Relaxed structures: Hg0.4375Cd0.5625Se0.8125Te0.1875/ZnTe on GaSb(001)

Each layer is strained to the substrate's lattice, and an alloy is one quasirandom cell.

Bulk Hg0.4375Cd0.5625Se0.8125Te0.1875, strained in its (001) plane (9 Cd, 7 Hg, 13 Se and 3 Te atoms), relaxed in r2SCAN+rVV10:
32
Lattice="8.6394 0 0 0 8.6394 0 0 0 12.7113" pbc="T T T"
Hg 4.345 4.305 0.666
Hg 8.582 4.316 0.697
Cd 4.334 0.01 0.799
Hg 8.638 8.622 0.844
Se 6.453 4.285 2.331
Se 2.193 0.042 2.361
Se 6.453 0.003 2.362
Te 2.16 4.324 2.386
Cd 6.379 6.453 3.831
Hg 6.481 2.158 3.945
Cd 2.259 6.611 3.99
Hg 2.137 2.115 4.091
Te 8.59 6.552 5.537
Se 4.356 2.109 5.585
Se 8.586 2.119 5.597
Se 4.368 6.509 5.565
Cd 4.419 4.312 7.043
Hg 8.628 4.295 7.15
Cd 4.327 8.626 7.179
Cd 8.631 0.086 7.298
Se 6.464 4.327 8.743
Te 2.226 4.296 8.789
Se 2.186 8.637 8.765
Se 6.447 8.621 8.762
Hg 6.469 2.166 10.286
Cd 6.472 6.469 10.307
Cd 2.151 2.05 10.44
Cd 2.159 6.562 10.42
Se 4.345 2.102 11.904
Se 8.598 2.106 11.91
Se 4.353 6.531 11.907
Se 8.6 6.514 11.892

A superlattice of the two layers (12 Cd, 12 Hg, 19 Se, 29 Te and 24 Zn atoms), relaxed in r2SCAN:
96
Lattice="8.6394 0 0 0 8.6394 0 0 0 37.2485" pbc="T T T"
Hg 4.363 4.285 0.677
Cd 4.302 0.024 0.838
Hg 8.569 4.311 0.751
Hg 0.028 8.622 0.82
Se 6.464 0.014 2.352
Se 2.181 0.05 2.408
Te 2.175 4.319 2.409
Se 6.443 4.296 2.374
Cd 6.372 6.484 3.858
Hg 6.479 2.153 3.967
Cd 2.265 6.6 4.012
Hg 2.137 2.134 4.135
Se 4.361 2.114 5.618
Se 8.581 2.124 5.628
Se 4.367 6.512 5.595
Te 8.592 6.555 5.552
Cd 4.424 4.316 7.08
Hg 8.636 4.305 7.172
Cd 4.327 8.63 7.205
Cd 8.628 0.082 7.314
Se 2.182 0 8.785
Te 2.226 4.298 8.82
Se 6.473 4.341 8.769
Se 6.449 8.626 8.783
Hg 6.478 2.177 10.298
Cd 6.472 6.483 10.335
Cd 2.16 6.57 10.443
Cd 2.151 2.044 10.463
Se 4.352 2.093 11.916
Se 8.596 2.101 11.933
Se 4.355 6.538 11.93
Se 8.6 6.525 11.916
Hg 4.354 4.297 13.379
Hg 8.581 4.317 13.415
Cd 4.358 0.012 13.536
Hg 8.619 8.622 13.591
Se 6.454 4.305 15.05
Se 2.199 0.042 15.079
Se 6.452 0.011 15.134
Te 2.166 4.33 15.089
Cd 6.386 6.447 16.595
Hg 6.464 2.202 16.684
Cd 2.263 6.611 16.696
Hg 2.166 2.119 16.783
Se 4.343 2.147 18.332
Se 8.612 2.144 18.312
Se 4.35 6.487 18.313
Te 8.617 6.489 18.274
Zn 0 4.223 19.645
Zn 4.321 4.318 19.584
Zn 4.344 8.633 19.612
Zn 8.615 0.091 19.683
Te 2.175 0.018 21.127
Te 2.174 4.3 21.126
Te 6.465 4.3 21.132
Te 6.462 0.019 21.168
Zn 2.157 6.479 22.616
Zn 6.481 6.471 22.629
Zn 2.173 2.16 22.663
Zn 6.462 2.17 22.679
Te 0.002 6.476 24.143
Te 4.315 6.477 24.142
Te 0.002 2.159 24.162
Te 4.313 2.16 24.193
Zn 4.31 4.337 25.676
Zn 8.639 4.325 25.668
Zn 4.312 8.62 25.675
Zn 8.636 8.629 25.668
Te 2.153 4.322 27.187
Te 6.477 4.322 27.182
Te 2.154 8.632 27.189
Te 6.477 8.632 27.185
Zn 2.158 2.159 28.698
Zn 6.478 2.158 28.696
Zn 2.158 6.475 28.704
Zn 6.478 6.476 28.703
Te 4.317 2.156 30.208
Te 8.638 2.157 30.208
Te 4.317 6.466 30.212
Te 8.638 6.467 30.21
Zn 4.318 4.309 31.733
Zn 8.633 4.313 31.727
Zn 0.004 8.628 31.708
Zn 4.307 8.63 31.711
Te 2.154 4.317 33.242
Te 6.479 4.316 33.246
Te 2.153 8.634 33.233
Te 6.479 8.63 33.207
Zn 6.487 2.138 34.735
Zn 6.475 6.49 34.747
Zn 2.151 2.158 34.751
Zn 2.164 6.476 34.758
Te 4.328 2.104 36.214
Te 8.631 6.488 36.248
Te 8.629 2.132 36.252
Te 4.327 6.522 36.257
